Relaxed structures from a DFT study of Fe at the Σ9 (114)[1-10] symmetric tilt grain boundary in bcc Mo

They can include metastable forms and reference structures, such as a clean host or a free molecule. Learned potentials proposed many of the starting structures, and made any amorphous part.

A periodic cell (1 Fe and 143 Mo atoms, net moment 1.9 μB), relaxed in r2SCAN with the first 20 atoms held:
144
Lattice="8.9117 0 0 0 9.4523 0 0 0 27.2938" pbc="T T T"
Mo 1.114 3.699 0.082
Mo 5.57 3.699 0.082
Mo 3.342 8.425 0.082
Mo 7.798 8.425 0.082
Mo 1.114 1.07 0.304
Mo 5.57 1.07 0.304
Mo 3.342 5.796 0.304
Mo 7.798 5.796 0.304
Mo 3.342 3.192 1.466
Mo 7.798 3.192 1.466
Mo 1.114 7.918 1.466
Mo 5.57 7.918 1.466
Mo 3.342 0.528 25.355
Mo 7.798 0.528 25.355
Mo 1.114 5.255 25.355
Mo 5.57 5.255 25.355
Mo 3.342 3.078 26.033
Mo 7.798 3.078 26.033
Mo 1.114 7.804 26.033
Mo 5.57 7.804 26.033
Mo 3.343 0.625 2.097
Mo 7.798 0.625 2.098
Mo 1.114 5.35 2.097
Mo 5.571 5.351 2.096
Mo 1.116 2.663 2.872
Mo 5.571 2.662 2.871
Mo 3.343 7.388 2.87
Mo 7.8 7.388 2.87
Mo 1.115 0.062 3.568
Mo 5.571 0.061 3.568
Mo 3.343 4.787 3.568
Mo 7.8 4.787 3.568
Mo 3.342 2.13 4.364
Mo 7.799 2.13 4.363
Mo 1.115 6.858 4.363
Mo 5.571 6.857 4.361
Mo 1.115 4.254 5.065
Mo 5.571 4.255 5.063
Mo 3.343 8.981 5.065
Mo 7.8 8.981 5.065
Mo 1.115 1.623 5.836
Mo 5.571 1.623 5.833
Mo 3.342 6.35 5.831
Mo 7.8 6.349 5.831
Mo 3.343 3.734 6.548
Mo 7.799 3.734 6.548
Mo 1.115 8.461 6.546
Mo 5.571 8.462 6.547
Mo 3.34 1.089 7.347
Mo 7.801 1.089 7.346
Mo 1.114 5.817 7.341
Mo 5.57 5.819 7.339
Mo 5.57 3.204 8.042
Mo 1.114 3.201 8.059
Mo 3.341 7.933 8.052
Mo 7.799 7.934 8.052
Mo 1.113 0.573 8.825
Mo 5.569 0.578 8.81
Mo 3.342 5.3 8.805
Mo 7.797 5.3 8.804
Mo 3.341 2.69 9.531
Mo 7.799 2.69 9.531
Mo 1.115 7.421 9.516
Mo 5.57 7.425 9.518
Mo 3.334 0.034 10.33
Mo 7.806 0.033 10.33
Mo 1.114 4.756 10.308
Mo 5.57 4.766 10.306
Mo 5.571 2.168 11.003
Mo 3.335 6.896 11.014
Mo 7.806 6.896 11.014
Mo 1.115 2.149 11.062
Mo 3.34 4.187 11.739
Mo 7.801 4.188 11.739
Mo 5.571 8.921 11.736
Mo 1.114 8.951 11.831
Mo 3.322 1.646 12.425
Mo 7.821 1.646 12.425
Mo 1.116 6.375 12.394
Mo 5.571 6.375 12.392
Mo 5.572 1.049 13.736
Fe 1.115 1.059 13.74
Mo 3.329 5.749 13.736
Mo 7.814 5.75 13.735
Mo 1.111 3.637 13.826
Mo 5.569 3.678 13.929
Mo 3.265 8.441 13.87
Mo 7.871 8.44 13.87
Mo 3.316 1.549 15.074
Mo 7.824 1.549 15.074
Mo 1.114 6.288 15.113
Mo 5.57 6.293 15.092
Mo 1.114 8.872 15.647
Mo 3.341 4.11 15.721
Mo 7.798 4.11 15.72
Mo 5.569 8.851 15.723
Mo 1.114 2.069 16.443
Mo 5.569 2.078 16.503
Mo 3.334 6.814 16.486
Mo 7.805 6.814 16.487
Mo 1.113 4.672 17.188
Mo 5.569 4.679 17.182
Mo 3.335 9.401 17.174
Mo 7.803 9.401 17.174
Mo 3.343 2.602 17.97
Mo 7.797 2.602 17.97
Mo 1.114 7.328 17.99
Mo 5.57 7.334 17.981
Mo 1.114 0.479 18.669
Mo 5.57 0.482 18.681
Mo 3.342 5.204 18.683
Mo 7.798 5.204 18.683
Mo 1.114 3.104 19.437
Mo 3.341 7.835 19.443
Mo 7.799 7.835 19.443
Mo 5.571 3.107 19.451
Mo 3.34 0.995 20.157
Mo 7.8 0.995 20.157
Mo 1.114 5.72 20.162
Mo 5.57 5.722 20.16
Mo 3.343 3.637 20.955
Mo 7.798 3.637 20.955
Mo 1.115 8.364 20.959
Mo 5.57 8.366 20.957
Mo 1.114 1.522 21.662
Mo 5.571 1.522 21.664
Mo 3.342 6.249 21.666
Mo 7.798 6.249 21.665
Mo 1.115 4.147 22.419
Mo 5.571 4.147 22.421
Mo 3.342 8.873 22.419
Mo 7.799 8.873 22.419
Mo 3.342 2.024 23.14
Mo 7.798 2.024 23.14
Mo 1.114 6.752 23.139
Mo 5.57 6.751 23.14
Mo 3.342 4.683 23.93
Mo 7.799 4.683 23.93
Mo 1.115 9.41 23.931
Mo 5.571 9.409 23.931
Mo 1.115 2.56 24.641
Mo 5.571 2.559 24.641
Mo 3.342 7.285 24.642
Mo 7.799 7.285 24.642

A periodic cell (1 Fe and 143 Mo atoms, net moment 2.1 μB), relaxed in r2SCAN with the first 20 atoms held:
144
Lattice="8.9117 0 0 0 9.4523 0 0 0 27.2938" pbc="T T T"
Mo 1.114 3.699 0.082
Mo 5.57 3.699 0.082
Mo 3.342 8.425 0.082
Mo 7.798 8.425 0.082
Mo 1.114 1.07 0.304
Mo 5.57 1.07 0.304
Mo 3.342 5.796 0.304
Mo 7.798 5.796 0.304
Mo 3.342 3.192 1.466
Mo 7.798 3.192 1.466
Mo 1.114 7.918 1.466
Mo 5.57 7.918 1.466
Mo 3.342 0.528 25.355
Mo 7.798 0.528 25.355
Mo 1.114 5.255 25.355
Mo 5.57 5.255 25.355
Mo 3.342 3.078 26.033
Mo 7.798 3.078 26.033
Mo 1.114 7.804 26.033
Mo 5.57 7.804 26.033
Mo 3.342 0.622 2.096
Mo 7.798 0.623 2.095
Mo 1.114 5.348 2.097
Mo 5.57 5.348 2.097
Mo 1.115 2.659 2.868
Mo 5.571 2.659 2.868
Mo 3.343 7.384 2.867
Mo 7.799 7.385 2.867
Mo 1.115 0.057 3.565
Mo 5.571 0.057 3.565
Mo 3.343 4.782 3.569
Mo 7.799 4.783 3.565
Mo 3.342 2.124 4.359
Mo 7.798 2.124 4.358
Mo 1.115 6.85 4.358
Mo 5.569 6.85 4.358
Mo 1.115 4.246 5.062
Mo 5.57 4.246 5.062
Mo 3.343 8.973 5.062
Mo 7.798 8.974 5.059
Mo 1.115 1.615 5.827
Mo 5.57 1.615 5.827
Mo 3.343 6.337 5.828
Mo 7.799 6.342 5.825
Mo 7.798 3.726 6.538
Mo 1.115 8.451 6.541
Mo 5.569 8.451 6.54
Mo 3.342 3.72 6.55
Mo 3.341 1.079 7.337
Mo 7.797 1.08 7.334
Mo 1.116 5.802 7.336
Mo 5.567 5.802 7.336
Mo 1.115 3.191 8.048
Mo 5.567 3.191 8.047
Mo 3.341 7.915 8.044
Mo 7.797 7.919 8.039
Mo 1.115 0.562 8.799
Mo 5.567 0.562 8.799
Mo 3.341 5.279 8.812
Mo 7.797 5.289 8.793
Mo 3.341 2.661 9.549
Mo 7.797 2.688 9.5
Mo 1.114 7.41 9.512
Mo 5.569 7.409 9.511
Mo 3.342 0.013 10.297
Mo 7.797 0.029 10.301
Mo 1.124 4.742 10.31
Mo 5.559 4.742 10.31
Mo 1.113 2.143 11.022
Mo 5.571 2.143 11.021
Mo 3.342 6.873 11.006
Mo 7.797 6.886 11.003
Mo 7.797 4.183 11.713
Mo 1.128 8.91 11.734
Mo 5.554 8.91 11.733
Mo 3.341 4.106 11.775
Fe 3.342 1.559 12.333
Mo 7.798 1.64 12.388
Mo 1.114 6.349 12.378
Mo 5.57 6.348 12.378
Mo 1.156 1.087 13.696
Mo 5.529 1.086 13.696
Mo 3.342 5.757 13.718
Mo 7.798 5.778 13.718
Mo 3.338 8.421 13.841
Mo 7.795 8.442 13.927
Mo 1.075 3.71 13.973
Mo 5.602 3.709 13.975
Mo 3.341 1.612 15.028
Mo 7.796 1.571 15.1
Mo 1.119 6.306 15.102
Mo 5.561 6.306 15.102
Mo 3.34 4.142 15.73
Mo 7.795 4.139 15.729
Mo 1.118 8.879 15.687
Mo 5.561 8.88 15.688
Mo 1.119 2.095 16.486
Mo 5.561 2.096 16.487
Mo 3.34 6.83 16.493
Mo 7.796 6.832 16.488
Mo 1.111 4.699 17.199
Mo 5.569 4.699 17.2
Mo 3.34 9.422 17.169
Mo 7.796 9.422 17.181
Mo 3.341 2.619 17.97
Mo 7.796 2.62 17.986
Mo 1.114 7.354 17.985
Mo 5.568 7.354 17.985
Mo 1.116 0.495 18.676
Mo 5.565 0.495 18.677
Mo 3.34 5.223 18.688
Mo 7.796 5.222 18.688
Mo 3.341 7.849 19.448
Mo 7.797 7.85 19.446
Mo 1.115 3.12 19.451
Mo 5.567 3.121 19.451
Mo 3.341 1.005 20.161
Mo 7.797 1.007 20.162
Mo 1.113 5.737 20.168
Mo 5.569 5.737 20.168
Mo 3.342 3.648 20.957
Mo 7.798 3.649 20.961
Mo 1.114 8.376 20.961
Mo 5.57 8.376 20.961
Mo 1.114 1.532 21.666
Mo 5.569 1.532 21.666
Mo 3.342 6.259 21.668
Mo 7.797 6.259 21.669
Mo 1.114 4.155 22.423
Mo 5.57 4.155 22.423
Mo 3.343 8.882 22.421
Mo 7.798 8.881 22.422
Mo 3.342 2.03 23.142
Mo 7.798 2.03 23.142
Mo 1.114 6.758 23.143
Mo 5.57 6.758 23.143
Mo 3.342 4.688 23.931
Mo 7.799 4.688 23.932
Mo 1.115 9.415 23.932
Mo 5.57 9.415 23.933
Mo 1.115 2.562 24.642
Mo 5.571 2.563 24.642
Mo 3.342 7.288 24.643
Mo 7.799 7.289 24.643

A periodic cell (1 Fe and 143 Mo atoms, net moment 2.3 μB), relaxed in r2SCAN with the first 20 atoms held:
144
Lattice="8.9117 0 0 0 9.4523 0 0 0 27.2938" pbc="T T T"
Mo 1.114 3.699 0.082
Mo 5.57 3.699 0.082
Mo 3.342 8.425 0.082
Mo 7.798 8.425 0.082
Mo 1.114 1.07 0.304
Mo 5.57 1.07 0.304
Mo 3.342 5.796 0.304
Mo 7.798 5.796 0.304
Mo 3.342 3.192 1.466
Mo 7.798 3.192 1.466
Mo 1.114 7.918 1.466
Mo 5.57 7.918 1.466
Mo 3.342 0.528 25.355
Mo 7.798 0.528 25.355
Mo 1.114 5.255 25.355
Mo 5.57 5.255 25.355
Mo 3.342 3.078 26.033
Mo 7.798 3.078 26.033
Mo 1.114 7.804 26.033
Mo 5.57 7.804 26.033
Mo 3.342 0.627 2.095
Mo 7.798 0.627 2.095
Mo 1.114 5.353 2.095
Mo 5.57 5.353 2.095
Mo 1.115 2.667 2.87
Mo 5.571 2.667 2.87
Mo 3.343 7.392 2.868
Mo 7.799 7.393 2.869
Mo 1.115 0.067 3.565
Mo 5.571 0.067 3.566
Mo 3.343 4.793 3.567
Mo 7.799 4.792 3.565
Mo 3.342 2.137 4.361
Mo 7.798 2.137 4.36
Mo 1.114 6.864 4.359
Mo 5.57 6.864 4.359
Mo 1.115 4.262 5.061
Mo 5.571 4.262 5.061
Mo 3.343 8.99 5.062
Mo 7.799 8.99 5.061
Mo 1.115 1.633 5.83
Mo 5.569 1.633 5.83
Mo 3.342 6.36 5.827
Mo 7.798 6.36 5.827
Mo 3.342 3.744 6.545
Mo 7.798 3.745 6.542
Mo 1.114 8.473 6.542
Mo 5.569 8.473 6.542
Mo 3.341 1.102 7.343
Mo 7.797 1.102 7.338
Mo 1.115 5.83 7.336
Mo 5.568 5.83 7.336
Mo 1.113 3.217 8.047
Mo 5.568 3.216 8.047
Mo 3.341 7.947 8.046
Mo 7.796 7.947 8.043
Mo 1.114 0.592 8.809
Mo 5.566 0.593 8.809
Mo 3.34 5.316 8.799
Mo 7.796 5.318 8.798
Mo 3.341 2.708 9.534
Mo 7.797 2.711 9.518
Mo 1.114 7.442 9.515
Mo 5.567 7.442 9.515
Mo 3.341 0.056 10.327
Mo 7.796 0.057 10.311
Mo 1.111 4.78 10.301
Mo 5.571 4.78 10.301
Mo 1.122 2.182 11.028
Mo 5.56 2.182 11.029
Mo 3.341 6.904 11.007
Mo 7.797 6.913 11.008
Mo 3.341 4.216 11.737
Mo 7.797 4.207 11.73
Mo 1.12 8.945 11.755
Mo 5.561 8.945 11.755
Mo 7.798 1.659 12.396
Mo 1.115 6.388 12.389
Mo 5.567 6.388 12.39
Mo 3.341 1.689 12.475
Mo 3.341 5.773 13.745
Mo 7.798 5.774 13.729
Mo 1.141 1.052 13.765
Mo 5.543 1.053 13.765
Mo 3.339 8.425 13.791
Mo 1.109 3.683 13.943
Mo 5.567 3.684 13.946
Mo 7.794 8.418 13.933
Mo 7.796 1.548 15.108
Mo 1.115 6.276 15.11
Mo 5.565 6.276 15.111
Fe 3.341 1.496 15.155
Mo 3.339 4.067 15.687
Mo 7.795 4.112 15.732
Mo 1.133 8.845 15.732
Mo 5.546 8.845 15.731
Mo 1.113 2.062 16.488
Mo 5.567 2.063 16.489
Mo 3.34 6.795 16.504
Mo 7.796 6.804 16.497
Mo 1.118 4.662 17.185
Mo 5.561 4.662 17.186
Mo 3.34 9.386 17.199
Mo 7.796 9.395 17.194
Mo 3.341 2.577 17.944
Mo 7.797 2.598 17.996
Mo 1.111 7.322 17.99
Mo 5.57 7.322 17.99
Mo 1.116 0.471 18.689
Mo 5.565 0.472 18.689
Mo 3.34 5.188 18.676
Mo 7.796 5.195 18.689
Mo 1.116 3.097 19.449
Mo 5.566 3.097 19.449
Mo 3.341 7.821 19.452
Mo 7.797 7.825 19.452
Mo 3.341 0.986 20.167
Mo 7.797 0.987 20.166
Mo 1.115 5.712 20.166
Mo 5.567 5.711 20.166
Mo 3.341 3.625 20.95
Mo 7.798 3.631 20.962
Mo 1.115 8.357 20.963
Mo 5.569 8.357 20.963
Mo 1.114 1.517 21.669
Mo 5.569 1.518 21.669
Mo 3.342 6.239 21.667
Mo 7.797 6.243 21.669
Mo 1.115 4.141 22.423
Mo 5.57 4.141 22.423
Mo 3.342 8.868 22.422
Mo 7.798 8.868 22.424
Mo 3.342 2.021 23.142
Mo 7.798 2.02 23.142
Mo 1.114 6.746 23.143
Mo 5.569 6.746 23.143
Mo 3.342 4.679 23.928
Mo 7.798 4.68 23.932
Mo 1.115 9.407 23.933
Mo 5.57 9.407 23.933
Mo 1.115 2.557 24.644
Mo 5.571 2.557 24.644
Mo 3.343 7.282 24.644
Mo 7.798 7.283 24.644

A periodic cell (1 Fe and 144 Mo atoms, net moment 1.1 μB), relaxed in r2SCAN with the first 20 atoms held:
145
Lattice="8.9117 0 0 0 9.4523 0 0 0 27.2938" pbc="T T T"
Mo 1.114 3.699 0.082
Mo 5.57 3.699 0.082
Mo 3.342 8.425 0.082
Mo 7.798 8.425 0.082
Mo 1.114 1.07 0.304
Mo 5.57 1.07 0.304
Mo 3.342 5.796 0.304
Mo 7.798 5.796 0.304
Mo 3.342 3.192 1.466
Mo 7.798 3.192 1.466
Mo 1.114 7.918 1.466
Mo 5.57 7.918 1.466
Mo 3.342 0.528 25.355
Mo 7.798 0.528 25.355
Mo 1.114 5.255 25.355
Mo 5.57 5.255 25.355
Mo 3.342 3.078 26.033
Mo 7.798 3.078 26.033
Mo 1.114 7.804 26.033
Mo 5.57 7.804 26.033
Mo 3.342 0.624 2.083
Mo 7.798 0.624 2.083
Mo 1.115 5.35 2.079
Mo 5.57 5.35 2.079
Mo 7.799 7.382 2.849
Mo 1.116 2.658 2.852
Mo 5.571 2.656 2.854
Mo 3.343 7.384 2.85
Mo 1.115 0.057 3.547
Mo 5.571 0.056 3.548
Mo 3.344 4.783 3.548
Mo 7.798 4.782 3.548
Mo 3.344 2.124 4.337
Mo 7.798 2.124 4.335
Mo 1.114 6.851 4.333
Mo 5.571 6.85 4.338
Mo 1.116 4.249 5.031
Mo 5.571 4.248 5.035
Mo 3.344 8.974 5.036
Mo 7.799 8.974 5.036
Mo 1.116 1.615 5.794
Mo 5.572 1.616 5.8
Mo 3.344 6.344 5.793
Mo 7.797 6.343 5.791
Mo 3.345 3.724 6.51
Mo 7.798 3.725 6.51
Mo 1.115 8.451 6.506
Mo 5.569 8.451 6.509
Mo 3.346 1.081 7.298
Mo 7.797 1.081 7.293
Mo 1.116 5.809 7.288
Mo 5.568 5.807 7.301
Mo 1.115 3.191 7.989
Mo 5.571 3.192 8.007
Mo 3.345 7.92 8.008
Mo 7.795 7.918 8.002
Mo 1.118 0.56 8.747
Mo 3.342 5.294 8.743
Mo 7.795 5.296 8.738
Mo 5.569 0.567 8.771
Mo 3.34 2.673 9.47
Mo 7.799 2.667 9.472
Mo 1.114 7.408 9.468
Mo 5.567 7.406 9.476
Mo 3.351 0.014 10.246
Mo 7.799 0.002 10.229
Mo 1.111 4.765 10.233
Mo 5.566 4.754 10.26
Mo 1.123 2.135 10.942
Mo 5.571 2.155 11
Mo 3.342 6.88 10.972
Mo 7.792 6.879 10.967
Mo 3.266 4.21 11.634
Mo 7.852 4.212 11.606
Mo 1.127 8.885 11.673
Mo 5.573 8.9 11.715
Mo 7.865 1.505 12.317
Mo 3.327 1.581 12.349
Mo 1.075 6.374 12.363
Mo 5.56 6.355 12.372
Mo 1.139 0.99 13.72
Mo 5.598 1.03 13.729
Fe 7.011 3.272 13.727
Mo 4.786 3.657 13.746
Mo 3.285 5.835 13.738
Mo 7.797 5.756 13.739
Mo 1.189 3.615 13.839
Mo 3.352 8.416 13.974
Mo 7.797 8.364 13.95
Mo 3.327 1.53 15.139
Mo 1.079 6.297 15.135
Mo 5.563 6.267 15.134
Mo 7.858 1.477 15.167
Mo 5.572 8.83 15.741
Mo 3.266 4.147 15.848
Mo 1.119 8.821 15.782
Mo 7.849 4.148 15.874
Mo 1.121 2.061 16.544
Mo 5.569 2.09 16.489
Mo 3.343 6.799 16.536
Mo 7.789 6.794 16.543
Mo 5.566 4.672 17.244
Mo 3.349 9.389 17.234
Mo 7.796 9.379 17.243
Mo 1.111 4.682 17.258
Mo 3.34 2.587 18.032
Mo 7.8 2.585 18.028
Mo 1.113 7.325 18.027
Mo 5.568 7.322 18.02
Mo 1.116 0.471 18.731
Mo 5.571 0.479 18.706
Mo 3.342 5.208 18.751
Mo 7.795 5.209 18.757
Mo 1.115 3.098 19.494
Mo 5.571 3.1 19.48
Mo 3.346 7.831 19.484
Mo 7.794 7.83 19.489
Mo 3.346 0.991 20.196
Mo 7.796 0.992 20.2
Mo 1.116 5.718 20.205
Mo 5.568 5.717 20.198
Mo 3.344 3.631 20.992
Mo 7.798 3.632 20.992
Mo 1.115 8.361 20.989
Mo 5.569 8.36 20.986
Mo 1.115 1.518 21.696
Mo 5.571 1.518 21.69
Mo 3.342 6.25 21.701
Mo 7.798 6.25 21.703
Mo 1.115 4.143 22.447
Mo 5.57 4.143 22.444
Mo 3.343 8.87 22.443
Mo 7.798 8.87 22.443
Mo 3.342 2.022 23.16
Mo 7.797 2.023 23.161
Mo 1.114 6.749 23.162
Mo 5.571 6.749 23.159
Mo 3.343 4.682 23.948
Mo 7.798 4.681 23.949
Mo 1.113 9.408 23.947
Mo 5.571 9.408 23.946
Mo 1.115 2.556 24.657
Mo 5.571 2.557 24.655
Mo 3.343 7.284 24.659
Mo 7.798 7.283 24.661

A periodic cell (1 Fe and 143 Mo atoms, net moment 2.5 μB), relaxed in r2SCAN with the first 20 atoms held:
144
Lattice="8.9117 0 0 0 9.4523 0 0 0 27.2938" pbc="T T T"
Mo 1.114 3.699 0.082
Mo 5.57 3.699 0.082
Mo 3.342 8.425 0.082
Mo 7.798 8.425 0.082
Mo 1.114 1.07 0.304
Mo 5.57 1.07 0.304
Mo 3.342 5.796 0.304
Mo 7.798 5.796 0.304
Mo 3.342 3.192 1.466
Mo 7.798 3.192 1.466
Mo 1.114 7.918 1.466
Mo 5.57 7.918 1.466
Mo 3.342 0.528 25.355
Mo 7.798 0.528 25.355
Mo 1.114 5.255 25.355
Mo 5.57 5.255 25.355
Mo 3.342 3.078 26.033
Mo 7.798 3.078 26.033
Mo 1.114 7.804 26.033
Mo 5.57 7.804 26.033
Mo 3.342 0.627 2.093
Mo 7.798 0.627 2.092
Mo 1.114 5.354 2.091
Mo 5.569 5.354 2.091
Mo 1.115 2.665 2.865
Mo 5.571 2.665 2.865
Mo 3.343 7.392 2.867
Mo 7.799 7.391 2.868
Mo 1.115 0.066 3.561
Mo 5.57 0.066 3.561
Mo 3.342 4.792 3.561
Mo 7.798 4.791 3.561
Mo 3.342 2.136 4.356
Mo 7.798 2.136 4.355
Mo 1.114 6.862 4.354
Mo 5.569 6.862 4.354
Mo 1.114 4.262 5.054
Mo 5.57 4.262 5.055
Mo 3.342 8.987 5.058
Mo 7.798 8.987 5.056
Mo 1.114 1.633 5.821
Mo 5.569 1.633 5.821
Mo 3.342 6.358 5.824
Mo 7.798 6.356 5.829
Mo 3.341 3.744 6.538
Mo 7.797 3.742 6.533
Mo 1.113 8.47 6.535
Mo 5.57 8.469 6.535
Mo 3.341 1.099 7.33
Mo 7.796 1.095 7.322
Mo 1.11 5.827 7.326
Mo 5.571 5.827 7.326
Mo 1.111 3.217 8.033
Mo 5.569 3.217 8.033
Mo 3.34 7.938 8.039
Mo 7.796 7.941 8.039
Mo 1.111 0.59 8.791
Mo 5.569 0.59 8.791
Mo 3.34 5.316 8.79
Mo 7.796 5.308 8.807
Mo 3.341 2.705 9.509
Mo 7.797 2.703 9.494
Mo 1.11 7.434 9.504
Mo 5.571 7.434 9.504
Mo 3.34 0.056 10.302
Mo 7.796 0.063 10.301
Mo 1.101 4.777 10.29
Mo 5.579 4.777 10.29
Mo 1.096 2.2 11.007
Mo 5.585 2.2 11.006
Mo 3.341 6.904 11.011
Mo 7.796 6.891 11.014
Mo 3.341 4.2 11.694
Fe 7.797 4.192 11.652
Mo 1.101 8.925 11.709
Mo 5.581 8.925 11.709
Mo 3.342 1.649 12.39
Mo 7.797 1.693 12.387
Mo 1.11 6.359 12.374
Mo 5.573 6.358 12.375
Mo 1.1 1.018 13.72
Mo 5.583 1.018 13.719
Mo 3.341 5.739 13.723
Mo 7.799 5.684 13.694
Mo 7.792 8.328 13.94
Mo 3.338 8.368 13.949
Mo 1.13 3.64 13.975
Mo 5.545 3.642 13.979
Mo 3.339 1.52 15.108
Mo 7.795 1.512 15.11
Mo 1.094 6.241 15.096
Mo 5.584 6.241 15.096
Mo 3.338 4.091 15.732
Mo 7.794 4.083 15.735
Mo 1.109 8.808 15.728
Mo 5.568 8.808 15.727
Mo 1.11 2.047 16.506
Mo 5.567 2.047 16.506
Mo 3.339 6.772 16.499
Mo 7.794 6.77 16.501
Mo 1.11 4.651 17.204
Mo 5.567 4.651 17.204
Mo 3.339 9.374 17.199
Mo 7.795 9.37 17.2
Mo 3.34 2.581 17.994
Mo 7.795 2.58 17.993
Mo 1.112 7.304 17.99
Mo 5.568 7.304 17.99
Mo 1.111 0.455 18.694
Mo 5.568 0.455 18.694
Mo 3.34 5.184 18.694
Mo 7.795 5.183 18.695
Mo 1.113 3.085 19.46
Mo 5.568 3.085 19.46
Mo 3.34 7.811 19.458
Mo 7.796 7.811 19.46
Mo 3.34 0.975 20.173
Mo 7.796 0.974 20.173
Mo 1.113 5.702 20.175
Mo 5.568 5.702 20.175
Mo 3.341 3.621 20.968
Mo 7.797 3.621 20.968
Mo 1.113 8.347 20.967
Mo 5.569 8.347 20.966
Mo 1.113 1.508 21.674
Mo 5.569 1.508 21.675
Mo 3.341 6.235 21.674
Mo 7.797 6.235 21.674
Mo 1.114 4.135 22.429
Mo 5.569 4.135 22.429
Mo 3.341 8.861 22.428
Mo 7.797 8.861 22.428
Mo 3.341 2.015 23.146
Mo 7.797 2.015 23.147
Mo 1.113 6.742 23.147
Mo 5.569 6.742 23.147
Mo 3.342 4.677 23.935
Mo 7.798 4.677 23.935
Mo 1.114 9.403 23.934
Mo 5.57 9.402 23.934
Mo 1.115 2.554 24.646
Mo 5.57 2.554 24.647
Mo 3.343 7.28 24.646
Mo 7.798 7.28 24.647

A periodic cell (1 Fe and 144 Mo atoms, net moment 1 μB), relaxed in r2SCAN with the first 20 atoms held:
145
Lattice="8.9117 0 0 0 9.4523 0 0 0 27.2938" pbc="T T T"
Mo 1.114 3.699 0.082
Mo 5.57 3.699 0.082
Mo 3.342 8.425 0.082
Mo 7.798 8.425 0.082
Mo 1.114 1.07 0.304
Mo 5.57 1.07 0.304
Mo 3.342 5.796 0.304
Mo 7.798 5.796 0.304
Mo 3.342 3.192 1.466
Mo 7.798 3.192 1.466
Mo 1.114 7.918 1.466
Mo 5.57 7.918 1.466
Mo 3.342 0.528 25.355
Mo 7.798 0.528 25.355
Mo 1.114 5.255 25.355
Mo 5.57 5.255 25.355
Mo 3.342 3.078 26.033
Mo 7.798 3.078 26.033
Mo 1.114 7.804 26.033
Mo 5.57 7.804 26.033
Mo 3.343 0.627 2.077
Mo 7.798 0.626 2.078
Mo 1.114 5.354 2.072
Mo 5.571 5.355 2.07
Mo 1.116 2.662 2.846
Mo 5.571 2.661 2.849
Mo 3.344 7.389 2.85
Mo 7.798 7.389 2.851
Mo 1.116 0.064 3.543
Mo 5.571 0.064 3.545
Mo 3.344 4.791 3.541
Mo 7.799 4.79 3.542
Mo 3.344 2.131 4.332
Mo 7.798 2.131 4.331
Mo 1.115 6.862 4.324
Mo 5.571 6.86 4.328
Mo 1.116 4.261 5.018
Mo 5.571 4.26 5.024
Mo 3.345 8.984 5.032
Mo 7.798 8.984 5.032
Mo 1.116 1.626 5.783
Mo 5.572 1.627 5.791
Mo 3.345 6.355 5.79
Mo 7.798 6.355 5.791
Mo 3.345 3.74 6.496
Mo 7.797 3.739 6.496
Mo 1.115 8.466 6.498
Mo 5.571 8.463 6.506
Mo 3.345 1.088 7.29
Mo 7.798 1.089 7.29
Mo 1.115 5.837 7.26
Mo 5.571 5.829 7.281
Mo 1.115 3.215 7.965
Mo 5.571 3.207 7.981
Mo 3.345 7.934 8.004
Mo 7.796 7.933 8.005
Mo 1.115 0.569 8.742
Mo 3.352 5.314 8.74
Mo 7.79 5.314 8.739
Mo 5.57 0.578 8.756
Mo 3.35 2.696 9.444
Mo 7.792 2.696 9.444
Mo 1.115 7.432 9.463
Mo 5.571 7.431 9.48
Mo 1.116 4.813 10.146
Mo 5.571 4.786 10.23
Mo 3.349 0.033 10.264
Mo 7.793 0.033 10.265
Mo 1.115 2.114 10.855
Mo 5.572 2.154 10.952
Mo 3.341 6.908 10.98
Mo 7.803 6.906 10.981
Mo 3.392 4.217 11.625
Mo 7.753 4.217 11.624
Mo 5.572 8.913 11.698
Mo 1.115 8.955 11.73
Mo 3.361 1.63 12.349
Mo 7.783 1.631 12.349
Mo 1.118 6.425 12.355
Mo 5.573 6.359 12.374
Mo 1.122 3.758 12.864
Mo 5.572 1.031 13.723
Mo 1.114 1.155 13.733
Mo 3.343 5.713 13.743
Mo 7.803 5.707 13.745
Mo 3.289 8.374 13.939
Mo 7.844 8.37 13.937
Mo 5.565 3.627 13.97
Fe 1.104 3.599 15.02
Mo 3.348 1.538 15.142
Mo 7.788 1.536 15.144
Mo 1.113 6.217 15.127
Mo 5.569 6.261 15.106
Mo 1.112 8.815 15.704
Mo 5.568 8.814 15.743
Mo 3.385 4.108 15.833
Mo 7.746 4.107 15.836
Mo 5.567 2.029 16.534
Mo 3.336 6.773 16.521
Mo 7.8 6.772 16.521
Mo 1.113 1.941 16.666
Mo 3.349 9.358 17.217
Mo 7.787 9.358 17.217
Mo 5.567 4.66 17.255
Mo 1.113 4.692 17.374
Mo 1.112 7.3 18.021
Mo 5.568 7.305 18.013
Mo 3.349 2.571 18.05
Mo 7.789 2.572 18.051
Mo 5.568 0.448 18.718
Mo 1.113 0.426 18.761
Mo 3.348 5.187 18.752
Mo 7.788 5.187 18.752
Mo 1.113 3.075 19.522
Mo 5.569 3.08 19.497
Mo 3.344 7.806 19.486
Mo 7.793 7.805 19.486
Mo 3.347 0.965 20.205
Mo 7.791 0.965 20.205
Mo 1.113 5.715 20.24
Mo 5.569 5.704 20.21
Mo 3.343 3.619 21.002
Mo 7.795 3.619 21.002
Mo 1.113 8.344 20.993
Mo 5.57 8.343 20.987
Mo 1.113 1.505 21.71
Mo 5.569 1.504 21.697
Mo 3.345 6.235 21.703
Mo 7.794 6.235 21.703
Mo 3.342 8.858 22.446
Mo 7.797 8.858 22.446
Mo 1.114 4.133 22.457
Mo 5.57 4.132 22.452
Mo 3.343 2.011 23.164
Mo 7.796 2.011 23.164
Mo 1.114 6.744 23.174
Mo 5.569 6.742 23.165
Mo 1.115 9.402 23.947
Mo 5.57 9.401 23.947
Mo 3.344 4.676 23.952
Mo 7.797 4.676 23.952
Mo 5.57 2.55 24.661
Mo 1.115 2.552 24.664
Mo 3.343 7.279 24.66
Mo 7.798 7.279 24.659
